Relaxed surfaces of Ti2Si3Al (Amm2)

Miller indices refer to the conventional cell with roughly a = 3.6 Å, b = 3.6 Å, c = 13.7 Å. A slab's termination, or an adsorbate's site, needn't be the most stable one. Unless it was free, the lattice is the bulk crystal's, which may come from another functional.

A (113) slab (4 Al, 12 Si and 8 Ti atoms), relaxed in RPBE with the first 12 atoms held:
24
Lattice="5.1483 0 0 1.2659 7.8249 0 0 0 21.7052" pbc="T T F"
Ti 2.602 2.235 9.645
Si 1.308 4.744 9.589
Al 2.588 7.624 9.743
Si 5.162 7.591 9.725
Ti 3.882 5.168 9.83
Si 5.177 2.644 9.877
Si 3.897 3.474 11.828
Ti 5.191 0.965 11.884
Si 2.602 6.321 11.963
Al 5.177 6.354 11.982
Si 2.617 1.374 12.116
Ti 1.322 3.898 12.069
Si 3.9 6.142 7.284
Al 3.729 1 7.432
Si 2.607 4.042 7.448
Si 1.142 1.136 7.494
Ti 5.141 3.65 7.564
Ti 1.29 6.403 7.665
Ti 3.879 7.559 14.035
Si 1.349 2.079 14.194
Ti 3.952 2.528 14.173
Si 5.045 5.014 14.24
Al 2.472 5.147 14.289
Si 1.294 7.804 14.428

A (113) slab (4 Al, 12 Si and 8 Ti atoms), relaxed in RPBE with the first 12 atoms held:
24
Lattice="5.1483 0 0 1.2659 7.8249 0 0 0 21.7052" pbc="T T F"
Si 3.9 6.142 6.034
Al 3.729 1 6.182
Si 1.142 1.136 6.244
Si 2.607 4.042 6.198
Ti 5.141 3.65 6.314
Ti 1.29 6.403 6.415
Si 1.308 4.744 8.339
Ti 2.602 2.235 8.395
Al 2.588 7.624 8.493
Si 5.162 7.591 8.475
Si 5.177 2.644 8.627
Ti 3.882 5.168 8.58
Si 3.934 3.554 10.609
Ti 5.228 0.991 10.658
Si 2.665 6.32 10.747
Si 2.641 1.412 10.831
Ti 1.372 3.88 10.837
Al 5.244 6.322 10.781
Ti 3.912 7.58 12.773
Si 1.382 2.087 12.947
Ti 3.981 2.53 12.919
Si 5.085 5.007 13.046
Al 2.506 5.154 13.067
Si 1.328 7.819 13.184

A (113) slab (4 Al, 12 Si and 8 Ti atoms), relaxed in RPBE with the first 12 atoms held:
24
Lattice="5.1483 0 0 1.2659 7.8249 0 0 0 21.7052" pbc="T T F"
Si 1.294 7.804 6.028
Si 5.045 5.014 6.216
Al 2.472 5.147 6.166
Si 1.349 2.079 6.261
Ti 3.952 2.528 6.282
Ti 3.879 7.559 6.42
Si 2.617 1.374 8.339
Ti 1.322 3.898 8.387
Si 2.602 6.321 8.492
Al 5.177 6.354 8.473
Ti 5.191 0.965 8.571
Si 3.897 3.474 8.627
Si 5.138 2.545 10.61
Ti 3.822 5.143 10.657
Ti 2.553 2.26 10.809
Si 1.277 4.724 10.838
Al 2.53 7.632 10.767
Si 5.105 7.617 10.764
Ti 1.234 6.387 12.791
Ti 5.091 3.65 12.879
Si 1.092 1.149 13.011
Si 2.553 4.027 13.011
Al 3.671 1.014 13.054
Si 3.84 6.134 13.188

A (113) slab with H added as an adsorbate (8 Al, 1 H, 24 Si and 16 Ti atoms), relaxed in RPBE with the first 24 atoms held:
49
Lattice="-3.8824 7.8249 0 -6.4142 -7.8249 0 0 0 21.7052" pbc="T T F"
Si -7.662 -1.683 6.034
Si -2.514 -1.683 6.034
Si -3.807 -3.783 6.198
Al -6.568 1 6.182
Al -1.419 1 6.182
Si -9.155 1.136 6.244
Si -4.006 1.136 6.244
Si -2.541 4.042 6.198
Ti -6.422 -4.175 6.314
Ti -5.156 3.65 6.314
Ti -5.124 -1.422 6.415
Ti -3.858 6.403 6.415
Si -5.106 -3.081 8.339
Si -3.84 4.744 8.339
Ti -7.694 2.235 8.395
Ti -2.546 2.235 8.395
Al -8.974 -0.201 8.493
Si -6.4 -0.234 8.475
Al -3.826 -0.201 8.493
Si -1.252 -0.234 8.475
Si -6.386 -5.181 8.627
Ti -7.68 -2.657 8.58
Ti -2.532 -2.657 8.58
Si -5.12 2.644 8.627
Ti -6.336 -6.832 10.649
Si -7.636 -4.276 10.614
Si -6.37 3.558 10.633
Si -8.889 -1.507 10.747
Ti -5.074 0.995 10.671
Al -5.049 6.339 10.742
Ti -5.054 -3.952 10.833
Al -6.311 -1.509 10.776
Si -3.751 -1.526 10.753
Si -7.658 1.408 10.83
Si -2.512 1.4 10.828
Ti -3.787 3.885 10.85
Ti -2.506 -0.266 12.768
Ti -7.634 -0.247 12.766
Si -5.05 -5.796 12.916
Ti -7.57 -5.311 12.928
Si -3.77 2.066 12.942
Si -6.435 -2.818 13.034
Ti -6.353 2.601 13.006
Si -5.157 5.094 12.976
Al -3.882 -2.717 13.148
Al -2.584 5.125 13.058
Si -10.24 -0.054 13.171
Si -5.088 -0.015 13.209
H -3.543 -4.154 14.149

A (113) slab with H added as an adsorbate (8 Al, 1 H, 24 Si and 16 Ti atoms), relaxed in RPBE with the first 24 atoms held:
49
Lattice="-3.8824 7.8249 0 -6.4142 -7.8249 0 0 0 21.7052" pbc="T T F"
Si -10.269 -0.021 6.028
Si -5.12 -0.021 6.028
Si -6.518 -2.811 6.216
Al -3.942 -2.678 6.166
Si -5.252 5.014 6.216
Al -2.676 5.147 6.166
Si -5.065 -5.746 6.261
Ti -7.611 -5.297 6.282
Si -3.799 2.079 6.261
Ti -6.345 2.528 6.282
Ti -7.684 -0.266 6.42
Ti -2.535 -0.266 6.42
Si -7.68 1.374 8.339
Si -2.532 1.374 8.339
Ti -5.092 -3.927 8.387
Ti -3.826 3.898 8.387
Si -8.96 -1.504 8.492
Al -6.386 -1.471 8.473
Si -3.812 -1.504 8.492
Al -1.238 -1.471 8.473
Ti -6.372 -6.86 8.571
Si -7.666 -4.351 8.627
Ti -5.106 0.965 8.571
Si -6.4 3.474 8.627
Si -6.416 -5.269 10.608
Ti -2.575 -2.675 10.641
Si -5.156 2.549 10.635
Ti -7.736 -2.681 10.667
Al -3.878 -0.209 10.716
Si -5.132 -3.076 10.814
Al -9.029 -0.184 10.763
Si -6.467 -0.2 10.788
Si -1.302 -0.226 10.763
Ti -2.592 2.245 10.821
Ti -7.733 2.267 10.836
Si -3.88 4.714 10.853
Ti -5.172 -1.415 12.773
Ti -3.903 6.377 12.785
Ti -6.453 -4.174 12.882
Si -3.867 -3.717 12.903
Si -3.965 0.994 12.955
Al -1.386 1.034 13.032
Si -9.13 1.073 13.042
Ti -5.231 3.553 12.973
Si -2.576 4.056 12.988
Si -7.713 -1.661 13.191
Si -2.559 -1.644 13.174
Al -6.555 1.101 13.172
H -6.228 2.487 14.224

A (113) slab with H added as an adsorbate (8 Al, 1 H, 24 Si and 16 Ti atoms), relaxed in RPBE with the first 24 atoms held:
49
Lattice="-3.8824 7.8249 0 -6.4142 -7.8249 0 0 0 21.7052" pbc="T T F"
Si -10.269 -0.021 6.028
Si -5.12 -0.021 6.028
Si -6.518 -2.811 6.216
Al -3.942 -2.678 6.166
Si -5.252 5.014 6.216
Al -2.676 5.147 6.166
Si -5.065 -5.746 6.261
Ti -7.611 -5.297 6.282
Si -3.799 2.079 6.261
Ti -6.345 2.528 6.282
Ti -7.684 -0.266 6.42
Ti -2.535 -0.266 6.42
Si -7.68 1.374 8.339
Si -2.532 1.374 8.339
Ti -5.092 -3.927 8.387
Ti -3.826 3.898 8.387
Si -8.96 -1.504 8.492
Al -6.386 -1.471 8.473
Si -3.812 -1.504 8.492
Al -1.238 -1.471 8.473
Ti -6.372 -6.86 8.571
Si -7.666 -4.351 8.627
Ti -5.106 0.965 8.571
Si -6.4 3.474 8.627
Si -6.425 -5.237 10.572
Ti -7.749 -2.675 10.643
Si -5.158 2.546 10.605
Ti -2.596 -2.692 10.666
Si -5.138 -3.094 10.831
Al -9.023 -0.192 10.817
Si -6.463 -0.229 10.761
Al -3.886 -0.187 10.797
Si -1.301 -0.218 10.793
Ti -7.753 2.258 10.817
Ti -2.584 2.255 10.814
Si -3.88 4.716 10.84
Ti -6.493 -4.164 12.834
Ti -5.192 -1.452 12.804
Ti -3.922 6.363 12.811
Ti -5.224 3.629 12.885
Si -3.889 -3.848 13.01
Al -6.584 1.03 13.04
Si -9.218 1.279 13.048
Si -2.61 4.007 12.988
Al -1.489 0.98 13.103
Si -4.031 1.152 13.069
Si -7.734 -1.711 13.168
Si -2.587 -1.736 13.205
H -8.131 1.128 14.221
